Relaxed structures from a DFT study of SiH3N(CH3)2 adsorbed on Si-terminated MnP-type RhSi(011) (axes b < a < c)

They can include metastable forms and reference structures, such as a clean host or a free molecule. Learned potentials proposed many of the starting structures, and made any amorphous part.

A slab (C2H9NRh48Si49), relaxed in rev-vdW-DF2 with the first 48 atoms held:
109
Lattice="13.2151 0 0 -5.5688 11.9845 0 0 0 25" pbc="T T F"
Si 12.645 1.027 6
Si 5.431 1.414 6
Si 7.949 4.023 6
Si 0.735 4.41 6
Si 3.253 7.019 6
Si 9.255 7.406 6
Si -1.443 10.016 6
Si 4.559 10.403 6
Rh 10.353 0.718 6.726
Rh 1.421 2.201 6.726
Rh 5.657 3.714 6.726
Rh 9.94 5.197 6.726
Rh 0.961 6.71 6.726
Rh 5.244 8.194 6.726
Rh -3.735 9.707 6.726
Rh 0.548 11.19 6.726
Rh 3.475 0.243 6.992
Rh 7.711 1.756 6.992
Rh -1.221 3.239 6.992
Rh 3.015 4.752 6.992
Rh 7.298 6.235 6.992
Rh -1.681 7.748 6.992
Rh 2.602 9.231 6.992
Rh 6.838 10.744 6.992
Si 3.701 2.543 7.718
Si 9.702 2.93 7.718
Si -0.995 5.539 7.718
Si 5.006 5.926 7.718
Si 7.524 8.535 7.718
Si 0.31 8.922 7.718
Si 2.828 11.531 7.718
Si -4.386 11.918 7.718
Si 0.161 2.173 8.795
Si 6.162 2.559 8.795
Si 8.68 5.169 8.795
Si 1.466 5.556 8.795
Si 3.984 8.165 8.795
Si -3.23 8.552 8.795
Si -0.712 11.161 8.795
Si 5.289 11.548 8.795
Rh 6.848 0.35 9.521
Rh 11.084 1.863 9.521
Rh 2.152 3.346 9.521
Rh 6.388 4.859 9.521
Rh -2.544 6.343 9.521
Rh 1.692 7.856 9.521
Rh 5.975 9.339 9.521
Rh -3.004 10.852 9.521
Rh 4.223 1.397 9.737
Rh 8.444 2.916 9.731
Rh -0.473 4.39 9.732
Rh 3.755 5.923 9.749
Rh 8.04 7.388 9.729
Rh -0.948 8.912 9.729
Rh 3.353 10.384 9.73
Rh 7.57 11.911 9.722
Si 9.128 0.706 10.478
Si 1.93 1.083 10.486
Si 4.434 3.703 10.486
Si 10.448 4.076 10.482
Si -0.27 6.698 10.469
Si 5.73 7.097 10.533
Si 8.247 9.701 10.456
Si 1.062 10.074 10.481
Si 2.311 6.776 11.623
Si 5.622 0.465 11.664
Si 11.717 0.791 11.659
Si 0.932 3.454 11.661
Si 7.016 3.788 11.651
Si 9.42 6.437 11.655
Si 4.78 9.407 11.693
Si -2.372 9.791 11.664
Rh -1.683 7.566 12.245
Rh 6.848 10.562 12.229
Rh 3.323 0.169 12.274
Rh 7.723 1.577 12.266
Rh -1.374 3.166 12.267
Rh 3.028 4.575 12.264
Rh 7.101 6.181 12.258
Rh 2.455 9.146 12.262
Rh 0.725 1.169 12.508
Rh 5.023 2.635 12.511
Rh 9.232 4.159 12.506
Rh 0.327 5.633 12.488
Rh 8.85 8.615 12.451
Rh -0.146 10.155 12.506
Rh 4.154 11.609 12.489
Rh 4.49 7.149 12.791
Si 9.949 1.939 13.037
Si -1.983 5.341 13.034
Si 0.538 7.939 13.014
Si -4.155 10.924 13.031
Si 1.854 11.331 13.036
Si 2.718 2.345 13.065
Si 5.283 4.911 13.076
Si 6.62 8.361 13.215
H 3.386 6.946 14.025
Si 4.624 7.696 15.081
N 6.382 8.405 15.135
H 5.785 10.445 15.212
H 7.307 6.499 15.341
H 3.846 8.847 15.624
H 8.376 7.893 15.653
C 6.455 9.758 15.745
H 7.485 10.139 15.66
C 7.358 7.497 15.798
H 4.712 6.639 16.137
H 6.167 9.699 16.806
H 7.127 7.43 16.872

A slab (C2H9NRh48Si49), relaxed in rev-vdW-DF2 with the first 48 atoms held:
109
Lattice="13.2151 0 0 -5.5688 11.9845 0 0 0 25" pbc="T T F"
Si 12.645 1.027 6
Si 5.431 1.414 6
Si 7.949 4.023 6
Si 0.735 4.41 6
Si 3.253 7.019 6
Si 9.255 7.406 6
Si -1.443 10.016 6
Si 4.559 10.403 6
Rh 10.353 0.718 6.726
Rh 1.421 2.201 6.726
Rh 5.657 3.714 6.726
Rh 9.94 5.197 6.726
Rh 0.961 6.71 6.726
Rh 5.244 8.194 6.726
Rh -3.735 9.707 6.726
Rh 0.548 11.19 6.726
Rh 3.475 0.243 6.992
Rh 7.711 1.756 6.992
Rh -1.221 3.239 6.992
Rh 3.015 4.752 6.992
Rh 7.298 6.235 6.992
Rh -1.681 7.748 6.992
Rh 2.602 9.231 6.992
Rh 6.838 10.744 6.992
Si 3.701 2.543 7.718
Si 9.702 2.93 7.718
Si -0.995 5.539 7.718
Si 5.006 5.926 7.718
Si 7.524 8.535 7.718
Si 0.31 8.922 7.718
Si 2.828 11.531 7.718
Si -4.386 11.918 7.718
Si 0.161 2.173 8.795
Si 6.162 2.559 8.795
Si 8.68 5.169 8.795
Si 1.466 5.556 8.795
Si 3.984 8.165 8.795
Si -3.23 8.552 8.795
Si -0.712 11.161 8.795
Si 5.289 11.548 8.795
Rh 6.848 0.35 9.521
Rh 11.084 1.863 9.521
Rh 2.152 3.346 9.521
Rh 6.388 4.859 9.521
Rh -2.544 6.343 9.521
Rh 1.692 7.856 9.521
Rh 5.975 9.339 9.521
Rh -3.004 10.852 9.521
Rh 4.222 1.396 9.727
Rh 8.443 2.924 9.739
Rh -0.475 4.391 9.729
Rh 3.75 5.917 9.739
Rh -0.952 8.905 9.748
Rh 3.347 10.382 9.733
Rh 7.572 11.912 9.721
Rh 8.058 7.415 9.78
Si 9.121 0.707 10.48
Si 1.936 1.081 10.474
Si 4.428 3.704 10.485
Si 10.452 4.068 10.469
Si -0.257 6.695 10.47
Si 5.756 7.062 10.507
Si 8.268 9.714 10.484
Si 1.058 10.073 10.476
Si 9.408 6.406 11.616
Si 5.604 0.469 11.661
Si 11.7 0.761 11.655
Si 0.921 3.46 11.665
Si 6.991 3.801 11.666
Si 2.312 6.789 11.663
Si 4.735 9.444 11.656
Si -2.435 9.81 11.659
Rh -1.383 3.143 12.244
Rh 6.864 10.529 12.229
Rh 3.306 0.174 12.256
Rh 7.707 1.581 12.266
Rh 3.003 4.579 12.271
Rh 7.131 6.148 12.335
Rh -1.743 7.574 12.31
Rh 2.433 9.158 12.269
Rh 0.698 1.152 12.472
Rh 5.005 2.642 12.503
Rh 9.231 4.151 12.494
Rh 0.3 5.641 12.5
Rh 4.53 7.156 12.526
Rh -0.18 10.149 12.479
Rh 4.139 11.612 12.499
Rh 8.836 8.575 12.675
Si 9.939 1.932 13.037
Si 2.697 2.329 13.045
Si -1.982 5.3 13.027
Si 0.531 7.945 13.026
Si 1.823 11.332 13.03
Si 5.231 4.935 13.08
Si 6.5 8.342 13.066
Si -4.164 10.983 13.207
H -2.999 7.885 13.537
Si 8.608 8.842 15.008
H -1.998 10.073 15.066
N -4.048 10.647 15.118
H 7.244 11.469 15.482
H -2.288 11.787 15.466
C -2.652 10.76 15.623
H 7.286 8.904 15.721
H 0.964 0.602 15.778
C -4.952 11.545 15.884
H -3.684 8.141 15.959
H -2.626 10.506 16.694
H -4.948 11.257 16.947

A slab (C2H9NRh48Si49), relaxed in rev-vdW-DF2 with the first 48 atoms held:
109
Lattice="13.2151 0 0 -5.5688 11.9845 0 0 0 25" pbc="T T F"
Si 12.645 1.027 6
Si 5.431 1.414 6
Si 7.949 4.023 6
Si 0.735 4.41 6
Si 3.253 7.019 6
Si 9.255 7.406 6
Si -1.443 10.016 6
Si 4.559 10.403 6
Rh 10.353 0.718 6.726
Rh 1.421 2.201 6.726
Rh 5.657 3.714 6.726
Rh 9.94 5.197 6.726
Rh 0.961 6.71 6.726
Rh 5.244 8.194 6.726
Rh -3.735 9.707 6.726
Rh 0.548 11.19 6.726
Rh 3.475 0.243 6.992
Rh 7.711 1.756 6.992
Rh -1.221 3.239 6.992
Rh 3.015 4.752 6.992
Rh 7.298 6.235 6.992
Rh -1.681 7.748 6.992
Rh 2.602 9.231 6.992
Rh 6.838 10.744 6.992
Si 3.701 2.543 7.718
Si 9.702 2.93 7.718
Si -0.995 5.539 7.718
Si 5.006 5.926 7.718
Si 7.524 8.535 7.718
Si 0.31 8.922 7.718
Si 2.828 11.531 7.718
Si -4.386 11.918 7.718
Si 0.161 2.173 8.795
Si 6.162 2.559 8.795
Si 8.68 5.169 8.795
Si 1.466 5.556 8.795
Si 3.984 8.165 8.795
Si -3.23 8.552 8.795
Si -0.712 11.161 8.795
Si 5.289 11.548 8.795
Rh 6.848 0.35 9.521
Rh 11.084 1.863 9.521
Rh 2.152 3.346 9.521
Rh 6.388 4.859 9.521
Rh -2.544 6.343 9.521
Rh 1.692 7.856 9.521
Rh 5.975 9.339 9.521
Rh -3.004 10.852 9.521
Rh 4.225 1.398 9.722
Rh 8.44 2.919 9.732
Rh -0.474 4.394 9.729
Rh 3.747 5.917 9.737
Rh 8.048 7.399 9.749
Rh -0.951 8.915 9.73
Rh 3.346 10.384 9.731
Rh 7.571 11.903 9.729
Si 9.122 0.706 10.482
Si 1.936 1.08 10.455
Si 4.429 3.704 10.486
Si 10.447 4.075 10.469
Si -0.267 6.706 10.481
Si 5.749 7.079 10.486
Si 8.282 9.685 10.532
Si 1.053 10.073 10.478
Si 9.43 6.449 11.622
Si 5.608 0.473 11.66
Si 11.696 0.769 11.655
Si 0.923 3.473 11.663
Si 6.999 3.798 11.661
Si 2.312 6.793 11.664
Si 4.738 9.457 11.651
Si -2.439 9.797 11.693
Rh 3.305 0.175 12.23
Rh -1.385 3.16 12.245
Rh 7.71 1.585 12.267
Rh 3.012 4.582 12.274
Rh 7.132 6.172 12.263
Rh -1.696 7.579 12.261
Rh 2.436 9.166 12.266
Rh 6.871 10.542 12.257
Rh 0.696 1.169 12.449
Rh 5.013 2.648 12.508
Rh 9.229 4.168 12.488
Rh 0.315 5.644 12.506
Rh 4.533 7.163 12.511
Rh -0.178 10.157 12.489
Rh 4.14 11.623 12.506
Rh 8.851 8.582 12.79
Si 9.938 1.95 13.034
Si 2.701 2.334 13.031
Si -1.983 5.331 13.014
Si 0.538 7.954 13.036
Si 1.825 11.338 13.037
Si 5.241 4.951 13.065
Si 6.487 8.357 13.076
Si -4.164 11.025 13.215
H 9.142 7.497 14.023
Si -3.926 8.934 15.081
N -4.034 10.827 15.135
H -1.935 11.161 15.223
H 7.061 10.846 15.334
H 0.215 0.427 15.643
H -2.553 8.721 15.622
H 2.627 0.579 15.671
C 7.939 11.322 15.792
C -2.846 11.47 15.752
H 8.296 8.562 16.137
H -2.78 11.179 16.812
H 7.974 11.088 16.867

A slab (C2H9NRh48Si49), relaxed in rev-vdW-DF2 with the first 48 atoms held:
109
Lattice="13.2151 0 0 -5.5688 11.9845 0 0 0 25" pbc="T T F"
Si 12.645 1.027 6
Si 5.431 1.414 6
Si 7.949 4.023 6
Si 0.735 4.41 6
Si 3.253 7.019 6
Si 9.255 7.406 6
Si -1.443 10.016 6
Si 4.559 10.403 6
Rh 10.353 0.718 6.726
Rh 1.421 2.201 6.726
Rh 5.657 3.714 6.726
Rh 9.94 5.197 6.726
Rh 0.961 6.71 6.726
Rh 5.244 8.194 6.726
Rh -3.735 9.707 6.726
Rh 0.548 11.19 6.726
Rh 3.475 0.243 6.992
Rh 7.711 1.756 6.992
Rh -1.221 3.239 6.992
Rh 3.015 4.752 6.992
Rh 7.298 6.235 6.992
Rh -1.681 7.748 6.992
Rh 2.602 9.231 6.992
Rh 6.838 10.744 6.992
Si 3.701 2.543 7.718
Si 9.702 2.93 7.718
Si -0.995 5.539 7.718
Si 5.006 5.926 7.718
Si 7.524 8.535 7.718
Si 0.31 8.922 7.718
Si 2.828 11.531 7.718
Si -4.386 11.918 7.718
Si 0.161 2.173 8.795
Si 6.162 2.559 8.795
Si 8.68 5.169 8.795
Si 1.466 5.556 8.795
Si 3.984 8.165 8.795
Si -3.23 8.552 8.795
Si -0.712 11.161 8.795
Si 5.289 11.548 8.795
Rh 6.848 0.35 9.521
Rh 11.084 1.863 9.521
Rh 2.152 3.346 9.521
Rh 6.388 4.859 9.521
Rh -2.544 6.343 9.521
Rh 1.692 7.856 9.521
Rh 5.975 9.339 9.521
Rh -3.004 10.852 9.521
Rh 4.222 1.396 9.732
Rh 8.442 2.922 9.73
Rh -0.471 4.39 9.729
Rh 3.745 5.916 9.732
Rh 8.047 7.388 9.73
Rh -0.95 8.915 9.723
Rh 3.35 10.384 9.731
Rh 7.57 11.906 9.735
Si 9.127 0.709 10.482
Si 1.929 1.084 10.483
Si 4.425 3.705 10.483
Si 10.461 4.084 10.475
Si -0.272 6.703 10.471
Si 5.755 7.077 10.477
Si 8.257 9.688 10.498
Si 1.058 10.072 10.477
Si 5.618 0.472 11.665
Si 11.712 0.805 11.667
Si 0.911 3.465 11.669
Si 7 3.79 11.657
Si 9.467 6.447 11.677
Si 2.31 6.789 11.667
Si 4.745 9.46 11.661
Si -2.381 9.787 11.659
Rh -1.678 7.582 12.237
Rh 3.318 0.174 12.27
Rh 7.714 1.583 12.263
Rh -1.393 3.179 12.277
Rh 3.011 4.582 12.266
Rh 7.146 6.164 12.258
Rh 2.444 9.158 12.262
Rh 6.846 10.572 12.274
Rh 0.718 1.175 12.507
Rh 5.016 2.648 12.507
Rh 9.224 4.165 12.453
Rh 0.302 5.63 12.483
Rh 4.542 7.162 12.496
Rh 8.85 8.632 12.542
Rh -0.154 10.162 12.494
Rh 4.148 11.632 12.502
Si 9.944 1.957 13.036
Si 2.713 2.352 13.042
Si 5.244 4.955 13.041
Si 0.539 7.938 13.024
Si 6.533 8.339 13.032
Si -4.146 10.95 13.046
Si 1.843 11.335 13.038
Si -2.001 5.356 13.192
H 9.221 7.633 14.811
H 8.954 4.855 15.192
N -2.254 5.579 15.173
H -0.162 5.912 15.428
H -1.61 8.224 15.351
H 10.208 3.62 15.502
H -0.687 4.216 15.62
Si -2.752 7.31 15.573
C 9.909 4.657 15.704
C -0.95 5.262 15.835
H 9.795 4.804 16.789
H -1.037 5.408 16.924
H -3.045 7.201 17.039
